Relaxed structures from a DFT study of these cases:
- Ta (Im-3m)
- pseudomorphic Ta on Al(111)

They can include metastable forms and reference structures, such as a clean host or a free molecule. Learned potentials proposed many of the starting structures, and made any amorphous part.

Whole layers (Al8Ta), relaxed in r2SCAN+rVV10 with the first 2 atoms held:
9
Lattice="2.821 0 0 1.4105 2.4431 0 0 0 38.1" pbc="T T F"
Al 1.41 0.814 2
Al 2.821 1.629 4.303
Al 0 0 6.609
Al 1.411 0.815 8.925
Al 2.821 1.629 11.235
Al 0 0 13.548
Al 1.411 0.815 15.849
Al 2.821 1.629 18.157
Ta 0 0 20.434

Whole layers (Al8Ta), relaxed in r2SCAN+rVV10 with the first 2 atoms held:
9
Lattice="2.821 0 0 1.4105 2.4431 0 0 0 38.1" pbc="T T F"
Al 1.41 0.814 2
Al 2.821 1.629 4.303
Al 0 0 6.61
Al 1.41 0.815 8.928
Al 2.821 1.629 11.238
Al 2.821 0.001 13.548
Al 1.411 0.815 15.866
Al 2.821 1.63 18.158
Ta 1.41 0.815 20.429

Whole layers (Al8Ta), relaxed in PBEsol with the first 2 atoms held:
9
Lattice="2.8386 0 0 1.4193 2.4583 0 0 0 38.337" pbc="T T F"
Al 1.419 0.819 2.012
Al 2.839 1.639 4.33
Al 1.419 2.458 6.645
Al 1.42 0.819 8.971
Al 2.839 1.638 11.295
Al 1.42 2.457 13.622
Al 1.421 0.817 15.929
Al 2.84 1.637 18.24
Ta 1.421 2.456 20.499

Whole layers (Al8Ta), relaxed in rev-vdW-DF2 with the first 2 atoms held:
9
Lattice="2.8594 0 0 1.4297 2.4763 0 0 0 38.6185" pbc="T T F"
Al 1.43 0.826 2.027
Al 2.859 1.651 4.362
Al 0 0 6.691
Al 1.43 0.825 9.033
Al 2.859 1.651 11.374
Al 0 0 13.719
Al 1.43 0.825 16.036
Al 2.859 1.651 18.354
Ta 0 0 20.621

Whole layers (Al8Ta), relaxed in RPBE with the first 2 atoms held:
9
Lattice="2.8748 0 0 1.4374 2.4897 0 0 0 38.8269" pbc="T T F"
Al 1.437 0.83 2.038
Al 2.875 1.66 4.385
Al 0 0 6.729
Al 1.437 0.83 9.085
Al 2.875 1.661 11.439
Al 2.875 0.001 13.796
Al 1.437 0.831 16.131
Al 2.875 1.661 18.468
Ta 2.875 0.001 20.759

Whole layers (Al8Ta2), relaxed in r2SCAN+rVV10 with the first 2 atoms held:
10
Lattice="2.821 0 0 1.4105 2.4431 0 0 0 38.1" pbc="T T F"
Al 1.41 0.814 2
Al 2.821 1.629 4.303
Al 0 0 6.602
Al 1.41 0.815 8.907
Al 2.821 1.629 11.206
Al 0 0 13.516
Al 1.41 0.815 15.804
Al 2.821 1.63 18.127
Ta 2.821 0.001 20.455
Ta 1.41 0.816 22.992

Whole layers (Al8Ta2), relaxed in r2SCAN+rVV10 with the first 2 atoms held:
10
Lattice="2.821 0 0 1.4105 2.4431 0 0 0 38.1" pbc="T T F"
Al 1.41 0.814 2
Al 2.821 1.629 4.303
Al 2.821 0.001 6.602
Al 1.411 0.816 8.907
Al 2.821 1.631 11.206
Al 2.821 0.003 13.515
Al 1.411 0.818 15.806
Al 2.821 1.633 18.123
Ta 2.821 0.005 20.459
Ta 2.821 1.634 23.002

Whole layers (Al8Ta2), relaxed in r2SCAN+rVV10 with the first 2 atoms held:
10
Lattice="2.821 0 0 1.4105 2.4431 0 0 0 38.1" pbc="T T F"
Al 1.41 0.814 2
Al 2.821 1.629 4.303
Al 1.411 2.442 6.611
Al 1.411 0.815 8.926
Al 2.822 1.634 11.231
Al 2.822 0.006 13.546
Al 1.412 0.828 15.846
Al 2.822 1.627 18.173
Ta 2.822 0.004 20.514
Ta 2.821 2.438 22.96

Whole layers (Al8Ta2), relaxed in PBEsol with the first 2 atoms held:
10
Lattice="2.8386 0 0 1.4193 2.4583 0 0 0 38.337" pbc="T T F"
Al 1.419 0.819 2.012
Al 2.839 1.639 4.33
Al 1.419 2.457 6.646
Al 1.419 0.818 8.973
Al 2.839 1.642 11.29
Al 2.839 0.002 13.615
Al 1.42 0.829 15.923
Al 2.839 1.63 18.259
Ta 0 0 20.586
Ta 2.839 2.448 23.002

Whole layers (Al8Ta2), relaxed in rev-vdW-DF2 with the first 2 atoms held:
10
Lattice="2.8594 0 0 1.4297 2.4763 0 0 0 38.6185" pbc="T T F"
Al 1.43 0.826 2.027
Al 2.859 1.651 4.362
Al 1.429 2.473 6.692
Al 1.429 0.82 9.035
Al 2.859 1.65 11.368
Al 1.429 2.472 13.709
Al 1.429 0.829 16.03
Al 2.859 1.633 18.376
Ta 1.429 2.469 20.712
Ta 2.859 2.459 23.139

Whole layers (Al8Ta2), relaxed in RPBE with the first 2 atoms held:
10
Lattice="2.8748 0 0 1.4374 2.4897 0 0 0 38.8269" pbc="T T F"
Al 1.437 0.83 2.038
Al 2.875 1.66 4.385
Al 1.437 2.486 6.73
Al 1.438 0.825 9.086
Al 2.875 1.658 11.433
Al 1.438 2.486 13.788
Al 1.438 0.833 16.124
Al 2.875 1.643 18.489
Ta 1.438 2.481 20.851
Ta 2.873 2.474 23.31

Whole layers (Al8Ta3), relaxed in r2SCAN+rVV10 with the first 2 atoms held:
11
Lattice="2.821 0 0 1.4105 2.4431 0 0 0 38.1" pbc="T T F"
Al 1.41 0.814 2
Al 2.821 1.629 4.303
Al 1.411 2.442 6.608
Al 1.41 0.815 8.921
Al 2.821 1.632 11.225
Al 2.821 0.005 13.541
Al 1.41 0.819 15.839
Al 2.821 1.625 18.161
Ta 1.41 2.442 20.498
Ta 2.821 2.425 23.009
Ta 2.821 1.108 25.544

Whole layers (Al8Ta3), relaxed in r2SCAN+rVV10 with the first 2 atoms held:
11
Lattice="2.821 0 0 1.4105 2.4431 0 0 0 38.1" pbc="T T F"
Al 1.41 0.814 2
Al 2.821 1.629 4.303
Al 2.821 0.001 6.609
Al 1.411 0.815 8.921
Al 2.821 1.633 11.224
Al 2.821 0.001 13.541
Al 1.411 0.822 15.84
Al 2.821 1.621 18.165
Ta 1.41 2.429 20.499
Ta 2.821 2.418 23
Ta 1.41 2.416 25.44

Whole layers (Al8Ta3), relaxed in r2SCAN+rVV10 with the first 2 atoms held:
11
Lattice="2.821 0 0 1.4105 2.4431 0 0 0 38.1" pbc="T T F"
Al 1.41 0.814 2
Al 2.821 1.629 4.303
Al 0 0 6.61
Al 1.412 0.817 8.924
Al 2.826 1.636 11.228
Al 2.827 0.012 13.544
Al 1.417 0.833 15.843
Al 2.828 1.639 18.167
Ta 0.012 0.008 20.506
Ta 2.839 2.441 23.023
Ta 2.138 1.218 25.487

Whole layers (Al8Ta3), relaxed in PBEsol with the first 2 atoms held:
11
Lattice="2.8386 0 0 1.4193 2.4583 0 0 0 38.337" pbc="T T F"
Al 1.419 0.819 2.012
Al 2.839 1.639 4.33
Al 2.838 0.002 6.646
Al 1.418 0.82 8.97
Al 2.837 1.644 11.286
Al 4.255 2.456 13.613
Al 1.416 0.823 15.922
Al 2.835 1.625 18.257
Ta 1.415 2.441 20.578
Ta 2.835 2.425 23.048
Ta 1.415 2.423 25.453

Whole layers (Al8Ta3), relaxed in rev-vdW-DF2 with the first 2 atoms held:
11
Lattice="2.8594 0 0 1.4297 2.4763 0 0 0 38.6185" pbc="T T F"
Al 1.43 0.826 2.027
Al 2.859 1.651 4.362
Al 2.859 0.004 6.691
Al 1.43 0.828 9.029
Al 2.859 1.66 11.36
Al 0 0 13.702
Al 1.43 0.835 16.023
Al 2.859 1.639 18.368
Ta 1.43 2.461 20.698
Ta 2.859 2.445 23.18
Ta 1.43 2.443 25.597

Whole layers (Al8Ta3), relaxed in RPBE with the first 2 atoms held:
11
Lattice="2.8748 0 0 1.4374 2.4897 0 0 0 38.8269" pbc="T T F"
Al 1.437 0.83 2.038
Al 2.875 1.66 4.385
Al 0 0 6.728
Al 1.437 0.828 9.079
Al 2.875 1.662 11.423
Al 1.437 2.485 13.78
Al 1.437 0.833 16.115
Al 2.875 1.643 18.477
Ta 1.437 2.471 20.834
Ta 2.875 2.453 23.356
Ta 1.437 2.449 25.81

Whole layers (Al8Ta), relaxed in r2SCAN+rVV10 with the first 2 atoms held:
9
Lattice="2.821 0 0 1.4105 2.4431 0 0 0 38.1" pbc="T T F"
Al 1.41 0.814 2
Al 2.821 1.629 4.303
Al 0 0 6.591
Al 1.411 0.815 8.896
Al 2.821 1.629 11.205
Al 0 0 13.486
Al 1.41 0.815 15.798
Ta 2.821 1.629 18.09
Al 2.821 0.001 20.469

Whole layers (Al8Ta), relaxed in r2SCAN+rVV10 with the first 2 atoms held:
9
Lattice="2.821 0 0 1.4105 2.4431 0 0 0 38.1" pbc="T T F"
Al 1.41 0.814 2
Al 2.821 1.629 4.303
Al 0 0 6.59
Al 1.411 0.815 8.893
Al 2.821 1.629 11.202
Al 0 0 13.481
Al 1.41 0.815 15.796
Ta 2.821 1.629 18.088
Al 1.41 0.815 20.466

Whole layers (Al8Ta), relaxed in PBEsol with the first 2 atoms held:
9
Lattice="2.8386 0 0 1.4193 2.4583 0 0 0 38.337" pbc="T T F"
Al 1.419 0.819 2.012
Al 2.839 1.639 4.33
Al 0 0 6.624
Al 1.419 0.82 8.938
Al 2.839 1.639 11.258
Al 0 0 13.545
Al 1.419 0.82 15.858
Ta 2.839 1.639 18.135
Al 0 0 20.497

Whole layers (Al8Ta), relaxed in rev-vdW-DF2 with the first 2 atoms held:
9
Lattice="2.8594 0 0 1.4297 2.4763 0 0 0 38.6185" pbc="T T F"
Al 1.43 0.826 2.027
Al 2.859 1.651 4.362
Al 2.859 0.001 6.667
Al 1.43 0.827 8.994
Al 2.859 1.654 11.332
Al 2.859 0.003 13.626
Al 1.43 0.83 15.946
Ta 2.859 1.655 18.227
Al 2.859 0.004 20.606

Whole layers (Al8Ta), relaxed in RPBE with the first 2 atoms held:
9
Lattice="2.8748 0 0 1.4374 2.4897 0 0 0 38.8269" pbc="T T F"
Al 1.437 0.83 2.038
Al 2.875 1.66 4.385
Al 0 0 6.705
Al 1.437 0.83 9.046
Al 2.875 1.659 11.397
Al 1.437 2.489 13.709
Al 1.437 0.829 16.048
Ta 2.875 1.659 18.356
Al 1.437 2.489 20.759
